Relaxed structures from a DFT study of the gas-phase abstraction Pt(MeCp)(CH3)3 + Cl → Pt(MeCp)(CH2)(CH3)2 + HCl

They can include metastable forms and fragments. Learned potentials proposed many of the starting structures.

The reactants' complex (9 C, 1 Cl, 16 H and 1 Pt atoms, doublet), relaxed in ωB97X-D3(BJ):
27
pbc="F F F"
Pt 1.217 0.363 -0.14
C 0.04 -0.533 -1.543
H 0.279 -1.613 -1.536
H -1.029 -0.407 -1.312
H 0.22 -0.156 -2.56
C 2.738 0.331 -1.464
H 3.268 -0.616 -1.26
H 3.419 1.167 -1.257
H 2.408 0.347 -2.512
C 0.607 2.08 -1.012
H 1.008 2.876 -0.369
H -0.49 2.099 -1.037
H 1.006 2.172 -2.03
C -1.484 -2.643 1.089
H -2.506 -2.975 0.859
H -1.146 -3.136 2.016
H -0.816 -2.991 0.281
C -1.4 -1.163 1.215
C -2.392 -0.212 0.872
H -3.373 -0.45 0.458
C -1.885 1.055 1.115
H -2.4 2.003 0.95
C -0.52 0.924 1.641
H 0.082 1.725 2.072
C -0.217 -0.428 1.685
H 0.629 -0.872 2.213
Cl 2.736 1.051 1.566
